Relaxed structures from a DFT study of an O vacancy near the interface of amorphous ZrO2 on amorphous Al2O3

They can include metastable forms and reference structures, such as a clean host or a free molecule. Learned potentials proposed many of the starting structures, and made any amorphous part.

A periodic cell (Al52O157Zr40), relaxed in HSE06:
249
Lattice="11 0 0 0 11 0 0 0 23.5601" pbc="T T T"
O 0.729 4.51 0.119
Zr 0.026 6.534 0.2
Zr 1.125 9.48 0.327
Zr 4.631 2.23 0.441
O 2.321 0.144 0.5
O 9.619 3.06 0.515
O 3.876 5.364 0.498
O 6.991 7.189 0.492
Zr 8.107 1.782 0.785
O 9.88 8.136 1.028
Zr 7.944 8.851 1.033
Zr 4.421 9.997 1.037
O 4.33 7.728 1.442
O 8.499 10.907 1.352
O 1.357 7.641 1.457
O 0.872 1.921 1.639
O 7.452 4.946 1.58
O 6.227 9.759 1.765
Zr 5.409 5.723 1.936
O 4.303 1.022 1.993
O 5.008 3.618 2.031
O 10.211 5.727 2.083
Zr 0.015 3.776 2.16
O 0.582 9.961 2.236
O 6.925 1.599 2.539
O 3.17 9.803 2.63
Zr 2.03 0.585 2.757
Zr 10.665 8.157 2.941
O 1.646 4.283 3.042
O 8.475 8.968 3.089
Zr 3 7.85 3.235
O 6.725 6.681 3.34
Zr 8.371 5.345 3.368
O 3.953 6.077 3.376
Zr 7.394 10.766 3.357
Zr 5.175 2.329 3.612
O 9.548 3.568 3.604
O 1.252 7.024 3.952
O 3.281 1.587 4.121
O 9.004 0.64 4.247
O 7.03 3.917 4.177
O 9.489 6.976 4.309
O 0.979 0.718 4.471
O 6.145 9.628 4.505
Zr 2.71 4.867 4.605
O 4.486 3.909 4.719
O 0.031 9.037 4.803
Zr 7.533 7.946 4.87
Zr 8.391 2.466 5.015
O 6.465 1.53 5.145
O 3.533 8.369 5.064
O 1.768 3.369 5.649
Zr 10.392 10.793 5.558
O 7.617 5.994 5.671
Zr 0.226 7.164 5.787
O 8.629 9.469 5.76
Zr 2.331 1.373 5.982
Zr 6.024 4.59 5.959
O 1.862 5.928 6.174
Zr 4.81 9.401 6.178
O 4.157 0.374 6.31
O 10.039 1.895 6.267
O 10.338 5.447 6.478
O 6.496 8.282 6.619
O 7.869 3.539 6.66
O 1.292 10.841 6.786
O 4.987 3.209 7.122
Zr 0.79 4.142 7.276
O 0.989 8.084 7.416
Zr 5.762 1.335 7.48
O 7.781 0.769 7.61
Zr 8.537 5.379 7.572
O 9.935 10.464 7.617
Zr 7.874 9.521 7.661
O 1.641 2.327 7.914
O 6.486 5.272 7.934
Zr 2.796 6.941 7.933
O 8.914 7.522 7.944
O 3.725 8.753 7.972
O 5.845 10.28 7.971
Zr 9.52 1.601 8.244
O 10.06 3.721 8.4
Zr 0.725 9.876 8.475
O 1.5 5.443 8.624
O 4 0.98 8.921
Zr 5.083 4.253 8.931
O 6.149 2.416 9.208
O 0.027 0.764 9.514
O 4.138 6.043 9.505
O 8.64 5.564 9.599
O 8.442 9.487 9.643
Zr 4.322 10.038 9.567
Zr 2.249 1.756 9.799
O 3.234 3.626 9.778
O 2.189 10.418 9.836
Zr 9.412 7.496 9.986
O 8.959 2.186 10.111
O 0.072 8.699 10.055
O 2.32 7.38 10.194
O 5.791 8.525 10.189
Zr 2.195 5.289 10.533
Zr 9.628 4.068 10.621
O 0.846 3.732 10.679
O 5.785 10.99 10.748
O 5.612 4.088 11.031
Zr 5.564 1.957 11.085
O 10.61 6.087 11.13
Zr 4.523 7.272 11.116
Zr 7.26 9.691 11.247
Zr 10.181 0.857 11.454
O 3.663 1.627 11.471
O 3.649 9.083 11.462
O 8.39 7.889 11.637
Zr 1.548 8.94 11.565
O 1.265 1.438 11.773
O 8.221 0.384 11.964
O 8.265 4.477 12.153
O 3.236 5.96 12.224
O 6.169 6.568 12.233
O 10.165 2.73 12.259
Al 6.543 4.832 12.265
O 10.957 10.112 12.291
Al 0.865 3.173 12.391
Al 2.713 1.227 12.932
O 6.445 2.136 12.912
Al 10.767 6.287 12.885
O 1.136 7.467 13.016
O 0.667 4.788 13.238
Al 7.528 7.374 13.155
O 6.935 9.125 13.21
O 2.104 10.475 13.415
Al 8.107 1.379 13.514
O 2.203 2.907 13.558
O 9.099 6.345 13.712
O 4.224 0.663 13.841
Al 2.745 6.615 13.833
O 9.816 0.76 13.859
O 6.618 4.639 14.037
Al 8.404 4.58 14.132
Al 0.31 10.686 14.058
O 3.547 8.208 14.172
Al 5.608 1.563 14.383
Al 3.569 10.033 14.448
O 8.647 2.849 14.455
O 7.014 0.506 14.716
O 4.374 5.884 14.674
Al 1.509 4.087 14.854
O 6.764 7.318 14.926
Al 6.842 9.74 14.863
O 0.845 1.202 15.083
Al 10.214 2.13 15.092
Al 4.906 7.551 15.2
Al 5.406 4.637 15.3
O 1.934 5.835 15.265
O 10.802 9.65 15.402
O 10.822 3.835 15.514
O 5.175 9.52 15.46
O 5.217 2.838 15.557
O 8.213 9.19 15.833
O 8.418 5.218 15.976
O 3.045 10.797 15.972
Al 8.199 7.311 16.078
Al 2.169 1.337 16.23
O 2.372 3.19 16.179
O 9.969 7.091 16.392
O 9.62 1.227 16.495
Al 9.318 10.428 16.537
Al 10.22 5.189 16.625
Al 0.041 8.466 16.691
O 4.323 7.373 16.86
Al 2.218 6.248 17.003
O 5.835 4.894 17.059
Al 4.336 10.31 17.181
Al 5.482 2.421 17.325
O 1.61 7.924 17.35
O 5.27 0.749 17.467
O 7.226 2.86 17.549
Al 7.62 4.673 17.513
O 0.677 5.524 17.574
Al 8.492 1.666 17.739
O 7.36 7.149 17.671
O 10.339 9.709 17.819
O 8.004 10.988 17.793
O 2.426 1.54 17.941
Al 2.498 3.381 17.97
Al 5.621 7.626 17.993
O 9.546 4.368 18.114
O 3.15 5.183 18.076
O 5.53 9.349 18.2
O 2.966 10.069 18.41
O 4.358 3.167 18.562
Al 4.857 4.98 18.611
Al 2.114 8.659 18.886
Al 6.879 10.243 18.877
O 1.127 3.557 19.144
O 9.127 2.035 19.311
Al 0.104 5.063 19.25
O 7.594 5.121 19.263
O 5.295 6.575 19.339
Al 2.643 0.512 19.444
Al 8.024 6.957 19.437
Al 10.663 10.373 19.431
O 9.752 6.824 19.67
O 7.673 8.851 19.658
O 0.822 0.627 19.756
Al 8.78 3.815 19.763
O 0.652 8.975 19.849
O 3.009 7.916 20.191
O 6.67 0.412 20.265
O 1.095 6.212 20.259
Al 0.947 2.311 20.383
O 5.294 4.418 20.419
O 2.704 2.009 20.463
Al 3.928 3.221 20.586
Al 10.997 7.548 20.638
O 9.416 10.764 20.584
Al 8.238 1.257 20.692
O 10.213 4.202 20.745
O 3.705 10.648 20.769
O 7.774 2.999 20.999
Al 2.676 6.31 21.043
Al 5.76 6.051 21.106
O 7.269 6.979 21.137
Al 5.245 0.291 21.438
O 2.954 4.538 21.374
Al 7.223 8.71 21.354
Al 3.946 8.908 21.352
O 5.016 2.218 21.595
O 5.638 9.373 21.649
Al 6.345 3.435 21.816
O 4.376 6.936 21.883
O 0.433 2.401 22.1
O 0.086 8.056 22.344
Al 9.466 10.615 22.341
O 8.429 1.019 22.471
O 6.43 5.047 22.509
Al 10.332 3.844 22.559
O 8.331 9.283 22.592
O 2.031 6.399 22.774
O 9.404 5.489 22.948
O 0.023 10.923 23.049
Al 2.51 4.551 23.147
O 3.158 8.886 23.052
O 5.088 0.341 23.226
Al 1.275 1.539 23.471
O 6.551 2.696 23.487
O 2.769 2.779 23.453
Al 7.731 5.677 23.51
Al 3.55 7.08 23.515

A periodic cell (Al104O315Zr80, charge +2), relaxed in HSE06:
499
Lattice="11 11 0 -11 11 0 0 0 23.5601" pbc="T T T"
O 0.728 4.479 0.107
O 0.739 15.485 0.112
Zr 0.051 6.506 0.183
Zr 0.033 17.509 0.204
Zr 1.156 20.461 0.286
Zr 1.11 9.428 0.378
Zr -6.384 13.203 0.424
Zr 4.632 13.218 0.439
O -1.387 3.049 0.505
O 3.856 5.36 0.508
O -3.915 7.195 0.503
O 6.966 7.172 0.475
O -8.66 11.138 0.485
O 2.327 11.097 0.547
O -1.366 14.045 0.509
O 3.877 16.327 0.487
Zr -2.886 12.814 0.796
Zr 8.108 12.762 0.782
Zr -2.946 8.811 1.038
Zr 7.932 8.83 1.043
Zr -6.564 9.969 1.008
Zr 4.427 9.974 1.027
O -1.16 19.058 1.046
O -0.987 8.157 1.111
O 1.464 7.562 1.436
O -6.669 7.694 1.431
O 4.374 7.725 1.423
O -2.491 10.929 1.391
O 8.496 10.888 1.351
O 1.357 18.645 1.442
O -3.52 15.935 1.533
O 0.854 1.888 1.613
O -3.544 4.947 1.597
O 0.881 12.874 1.649
O -4.746 9.711 1.701
O 6.231 9.754 1.772
Zr -5.622 5.662 1.935
Zr 5.454 5.756 1.866
O -6.628 12.003 1.998
O 4.304 12.027 2
O -5.987 14.62 2.023
Zr 0 3.745 2.131
O -0.72 5.74 2.109
O 5.003 14.611 2.058
Zr 0.051 14.733 2.149
O -0.765 16.665 2.078
O 0.582 20.957 2.21
O 0.689 9.855 2.32
O -7.822 9.791 2.6
O 6.938 12.607 2.553
O 3.272 9.801 2.689
Zr -8.984 11.573 2.727
O -4.002 12.656 2.7
Zr 2.079 11.539 2.753
Zr -0.337 19.198 2.929
O 1.664 4.22 2.962
Zr -0.12 7.929 3.027
O 1.679 15.257 3.043
O -2.61 8.935 3.124
O 8.495 8.979 3.098
Zr -3.624 10.728 3.229
Zr 2.987 18.839 3.202
Zr 3.132 7.841 3.288
Zr -2.589 16.355 3.305
O -4.191 17.71 3.274
Zr -2.646 5.308 3.385
O 4.059 6.065 3.364
O -4.356 6.619 3.404
Zr 7.398 10.759 3.356
O 3.933 17.053 3.367
O -1.483 3.554 3.579
Zr 5.184 13.303 3.634
Zr -5.886 13.406 3.604
O -1.406 14.498 3.587
O 1.232 18.063 3.925
O 1.486 6.864 3.962
O 3.292 12.548 4.139
O -7.758 12.646 4.074
O -3.868 14.95 4.14
O 9.01 11.642 4.223
O 7.013 14.941 4.237
O -1.554 6.946 4.272
O -1.512 17.97 4.311
O -10.039 11.714 4.437
Zr 2.621 4.965 4.507
O 6.151 9.61 4.504
O -2.174 11.497 4.486
O 0.977 11.718 4.472
O -4.814 9.766 4.559
Zr 2.743 15.824 4.584
O -6.539 15.008 4.749
Zr -3.581 7.936 4.813
O 0.081 8.967 4.822
O 4.486 14.847 4.762
O 0.021 20.042 4.814
Zr 7.523 7.934 4.869
O -7.448 8.395 5.026
Zr -2.559 13.456 4.991
Zr 8.36 13.451 5.006
O 3.658 8.304 5.138
O 6.476 12.478 5.14
O -4.72 13.014 5.424
Zr -0.51 10.801 5.524
Zr 10.373 10.796 5.548
O 1.669 3.436 5.558
O 1.771 14.342 5.649
O -3.341 6.02 5.742
O -3.464 16.984 5.681
O 8.615 9.479 5.755
Zr 0.203 18.161 5.756
O -2.159 9.03 5.91
Zr -8.741 12.447 5.927
Zr 2.356 12.383 6.008
Zr -4.864 15.319 5.951
Zr 5.953 15.744 6.016
O 1.782 16.863 6.098
O -0.983 1.864 6.242
Zr -0.632 7.514 6.198
Zr 4.849 9.446 6.196
Zr -6.25 9.47 6.174
O -0.915 12.94 6.237
O -6.894 11.429 6.267
O -0.565 5.492 6.438
O 4.176 11.425 6.356
O 2.453 5.737 6.491
O -0.704 16.472 6.509
O 4.317 16.918 6.532
O 6.495 8.295 6.642
O -4.538 8.363 6.604
O -3.156 3.492 6.681
O -3.026 14.539 6.686
O -9.711 10.884 6.775
O 1.283 10.852 6.8
O 5.019 14.264 7.218
Zr 0.776 15.144 7.248
Zr 0.888 4.227 7.268
O -6.22 14.292 7.251
O 1.102 19.043 7.357
O 0.882 8.159 7.462
O -3.283 11.8 7.537
Zr -5.364 12.395 7.482
Zr 5.804 12.376 7.513
Zr -2.51 16.476 7.545
Zr -2.399 5.198 7.599
Zr -3.193 9.662 7.631
O 9.965 10.432 7.62
O -1.121 10.54 7.561
O 7.816 11.766 7.638
Zr 7.886 9.547 7.666
Zr 2.968 17.855 7.681
O -4.638 16.26 7.828
O 1.637 2.382 7.869
O -1.823 7.367 7.885
O -7.271 8.751 7.932
O 1.681 13.341 7.927
O -2.075 18.546 7.921
O -4.442 5.279 7.995
Zr 2.554 7.116 7.99
O 3.706 8.796 7.985
O -5.209 10.345 7.952
O 5.86 10.314 7.993
Zr -1.415 1.589 8.226
Zr -1.546 12.686 8.212
O -0.919 3.729 8.347
O -0.899 14.732 8.433
Zr 0.778 20.82 8.427
O 1.659 16.431 8.519
Zr 0.661 10.03 8.556
O 1.294 5.588 8.717
O -7.05 11.983 8.897
O 4.061 12.033 8.965
Zr 5.205 15.24 9.038
Zr -5.932 15.254 9.025
O -4.873 13.436 9.224
O 6.235 13.413 9.268
O 4.074 6.078 9.418
O 0.081 0.774 9.498
O -2.645 9.365 9.524
O -0.061 11.804 9.495
O 4.177 17.073 9.453
O -2.347 5.533 9.62
O 8.447 9.485 9.649
Zr -6.696 10.033 9.563
Zr 4.32 10.078 9.57
O -2.424 16.585 9.571
O 3.166 3.685 9.742
O -8.804 10.391 9.818
O 2.181 10.506 9.836
Zr -8.774 12.756 9.773
Zr 2.306 12.849 9.824
O 3.318 14.663 9.765
Zr -1.537 7.44 10.004
Zr -1.594 18.512 9.987
O 0.08 19.686 10.021
O -1.992 2.187 10.096
O 0.037 8.765 10.067
O -2.102 13.223 10.092
O 2.264 7.452 10.177
O -5.225 8.53 10.178
O 5.791 8.534 10.172
O 2.336 18.393 10.284
Zr 2.115 5.323 10.535
Zr 2.235 16.33 10.48
Zr -1.392 15.101 10.605
O 0.82 3.725 10.68
Zr -1.366 4.039 10.655
O -5.204 10.986 10.708
O 0.91 14.763 10.653
O 5.768 10.971 10.8
O -0.357 6.105 11.149
Zr -6.493 7.29 11.123
Zr 4.511 7.292 11.066
Zr -5.405 12.93 11.122
Zr 5.604 12.926 11.139
O -5.431 15.08 11.068
O 5.655 15.074 11.075
O -0.424 17.085 11.114
Zr -3.744 9.668 11.224
Zr 7.268 9.691 11.259
O 3.643 9.1 11.438
O -7.324 12.648 11.438
Zr -0.803 0.842 11.452
O -7.328 9.117 11.469
Zr -0.831 11.904 11.461
O 3.688 12.685 11.502
O -2.573 7.898 11.624
Zr 1.542 8.976 11.602
O -2.612 18.889 11.638
Zr 1.562 19.938 11.564
O 1.283 1.434 11.756
O 1.277 12.469 11.751
O -2.787 11.377 11.934
O 8.219 11.402 11.951
O -2.762 15.485 12.125
O -2.71 4.472 12.178
O 3.216 6.008 12.182
O -4.807 6.578 12.22
O 6.148 6.585 12.209
O -0.82 13.78 12.211
O 3.274 16.917 12.213
O -0.821 2.709 12.279
Al -4.432 4.848 12.3
O -0.042 10.154 12.286
Al -4.475 15.852 12.274
O -0.048 21.104 12.281
Al 0.877 3.162 12.395
Al 0.887 14.213 12.372
Al -0.22 6.296 12.914
Al -8.27 12.224 12.913
Al 2.717 12.248 12.939
O -4.547 13.13 12.935
Al -0.233 17.289 12.877
O 1.131 7.494 13.023
O 6.459 13.135 12.953
O 1.144 18.457 13.004
O 0.695 4.794 13.219
Al -3.45 7.378 13.152
O -4.053 9.129 13.181
O 6.947 9.128 13.214
O 0.665 15.799 13.24
Al -3.479 18.373 13.156
O -8.893 10.471 13.399
O 2.107 10.484 13.402
Al -2.899 12.373 13.519
Al 8.116 12.366 13.532
O 2.217 2.899 13.552
O 2.193 13.913 13.566
O -1.889 6.351 13.714
O -1.906 17.338 13.7
Al 2.761 6.619 13.827
O -6.76 11.65 13.811
O 4.228 11.667 13.846
O -1.172 11.796 13.822
Al 2.76 17.589 13.82
O 9.819 11.743 13.86
O -4.382 15.653 14.035
O -4.362 4.647 14.06
O -7.439 8.192 14.142
Al 0.311 10.705 14.061
Al -2.597 15.588 14.134
Al 0.315 21.676 14.061
Al -2.577 4.571 14.162
O 3.548 8.216 14.163
Al -7.426 10.021 14.43
Al 3.573 10.037 14.448
Al -5.391 12.544 14.407
Al 5.614 12.549 14.417
O -2.348 13.856 14.434
O -2.344 2.837 14.469
O 4.377 5.889 14.647
O -3.976 11.488 14.712
O 7.023 11.492 14.731
O 4.39 16.877 14.672
Al 1.523 4.084 14.853
O -4.22 7.339 14.914
O 6.764 7.319 14.924
Al -4.151 9.717 14.854
Al 6.848 9.727 14.875
Al 1.508 15.085 14.861
O 0.851 1.197 15.077
Al -0.777 2.119 15.097
O 0.841 12.203 15.091
Al -0.787 13.142 15.093
Al -6.087 7.547 15.193
Al 4.906 7.557 15.197
O 1.944 5.835 15.256
Al -5.598 15.642 15.298
Al 5.413 15.632 15.314
O 1.949 16.827 15.262
O -5.822 9.51 15.441
O -0.2 9.657 15.391
O -0.19 20.639 15.401
O -0.173 3.839 15.495
O 5.175 9.514 15.459
O -5.786 13.844 15.546
O -0.18 14.837 15.516
O 5.221 13.837 15.571
O -2.777 9.188 15.829
O 8.219 9.178 15.843
O -2.57 5.219 15.98
O -7.949 10.788 15.953
O 3.041 10.792 15.971
O -2.583 16.216 15.975
Al -2.788 7.314 16.082
Al -2.799 18.304 16.085
O 2.377 3.182 16.174
Al -8.823 12.326 16.225
Al 2.17 12.333 16.238
O 2.372 14.184 16.183
O -1.017 7.091 16.384
O -1.026 18.081 16.39
Al -1.683 10.426 16.542
Al 9.324 10.415 16.546
O -1.401 12.227 16.478
O 9.628 12.215 16.5
Al -0.768 5.187 16.624
Al -0.777 16.189 16.628
Al 0.052 8.47 16.681
Al 0.049 19.454 16.689
O -6.659 7.376 16.856
O 4.326 7.358 16.855
Al 2.228 6.246 17
Al 2.225 17.237 17.002
O -5.169 15.89 17.057
O 5.851 15.893 17.066
Al -6.654 10.302 17.167
Al 4.337 10.305 17.182
O 1.615 7.922 17.346
Al -5.52 13.426 17.315
Al 5.492 13.415 17.335
O 1.618 18.913 17.347
O -5.732 11.753 17.411
Al -3.365 4.661 17.517
O 5.276 11.742 17.453
O -3.776 13.861 17.54
Al -3.382 15.675 17.514
O 0.689 5.512 17.567
O 7.236 13.85 17.554
O 0.686 16.513 17.573
O -3.625 7.154 17.674
Al -2.518 12.661 17.737
Al 8.5 12.653 17.746
O -3.64 18.132 17.676
O -0.648 9.712 17.814
O -2.987 10.979 17.802
O 8.015 10.974 17.808
O -0.653 20.69 17.821
O -8.569 12.531 17.935
O 2.443 12.534 17.945
Al 2.499 3.374 17.965
Al -5.365 7.628 17.993
Al 5.619 7.616 17.996
Al 2.51 14.376 17.971
O -1.448 4.358 18.11
O 3.155 5.174 18.073
O -1.449 15.371 18.119
O 3.164 16.179 18.076
O 5.535 9.341 18.194
O -5.45 9.354 18.2
O -8.023 10.055 18.398
O 2.972 10.061 18.412
Al 4.859 4.972 18.614
O -6.64 14.157 18.566
O 4.371 14.164 18.574
Al 4.872 15.98 18.615
Al 2.116 8.652 18.887
Al -4.094 10.224 18.894
Al 6.884 10.225 18.885
Al 2.123 19.648 18.882
O 1.131 3.545 19.142
O 1.143 14.547 19.146
Al 0.11 5.055 19.246
Al 0.116 16.045 19.247
O -1.87 2.026 19.319
O -3.397 5.113 19.266
O -5.684 6.575 19.342
O 5.295 6.567 19.347
O -1.89 13.037 19.31
O -3.407 16.109 19.268
Al -2.964 6.947 19.44
Al -0.328 10.369 19.429
Al -8.35 11.495 19.434
Al 2.653 11.5 19.448
Al -0.332 21.354 19.432
Al -2.983 17.942 19.452
O -1.237 6.81 19.663
O -3.301 8.841 19.679
O 7.651 8.824 19.678
O -10.17 11.608 19.747
O -1.257 17.825 19.692
Al -2.215 3.806 19.767
O 0.832 11.621 19.755
Al -2.217 14.812 19.766
O 0.654 8.969 19.852
O 0.665 19.962 19.855
O 1.105 6.204 20.244
O 3.013 7.907 20.188
O 3.022 18.895 20.181
O -4.315 11.407 20.271
O 6.671 11.396 20.272
O 1.093 17.2 20.263
Al 0.955 2.29 20.37
Al 0.964 13.3 20.386
O -5.696 15.403 20.421
O 5.312 15.412 20.428
O -8.289 12.986 20.463
O 2.719 12.995 20.468
Al 0.005 7.536 20.633
O 9.418 10.744 20.585
O -1.568 10.779 20.589
Al -7.067 14.203 20.575
Al 3.946 14.206 20.575
Al 0 18.54 20.645
O -0.783 4.204 20.743
Al 8.24 12.244 20.696
Al -2.754 12.26 20.705
O -0.771 15.182 20.739
O -7.276 10.624 20.755
O 3.71 10.632 20.777
Al 2.683 6.294 21.031
O -3.205 14.004 21.033
O 7.788 13.992 21.017
Al 2.679 17.291 21.031
Al -5.223 6.044 21.106
Al 5.74 6.04 21.119
O -3.71 6.965 21.151
O -3.734 17.95 21.168
Al -7.029 8.883 21.335
O 2.963 4.519 21.366
Al -3.748 8.696 21.377
Al 7.212 8.687 21.377
Al 3.939 8.889 21.365
Al -5.745 11.274 21.428
Al 5.247 11.277 21.444
O 2.962 15.52 21.363
O -5.979 13.204 21.598
O 5.027 13.21 21.601
O -5.339 9.357 21.656
O 5.632 9.357 21.684
Al -4.659 14.426 21.816
Al 6.352 14.431 21.824
O -6.611 6.924 21.88
O 4.358 6.926 21.897
O 0.425 2.38 22.082
O 0.438 13.373 22.102
O 0.074 8.031 22.348
Al -1.503 10.627 22.338
Al 9.467 10.593 22.341
O 0.103 19.054 22.36
Al -0.666 3.825 22.543
O -4.57 5.045 22.529
O -2.557 12.016 22.497
O 8.427 11.996 22.474
Al -0.655 14.825 22.545
O -4.6 16.029 22.529
O -2.617 9.279 22.604
O 8.336 9.26 22.605
O 2.015 6.367 22.749
O 2.038 17.377 22.768
O -1.581 16.476 22.929
O -1.583 5.472 22.963
O -7.829 8.869 23.04
O 0.034 21.905 23.039
Al 2.511 4.533 23.137
O 3.131 8.869 23.063
O 0.038 10.911 23.089
Al 2.51 15.517 23.127
O -5.917 11.325 23.213
O 5.089 11.339 23.234
Al 1.268 1.516 23.445
O 2.762 2.76 23.446
Al -3.253 5.658 23.515
Al 3.499 7.073 23.539
Al 1.271 12.488 23.474
O -4.455 13.674 23.506
O 2.765 13.745 23.453
O 6.553 13.697 23.502
Al -3.261 16.686 23.459
Al 3.557 18.052 23.5
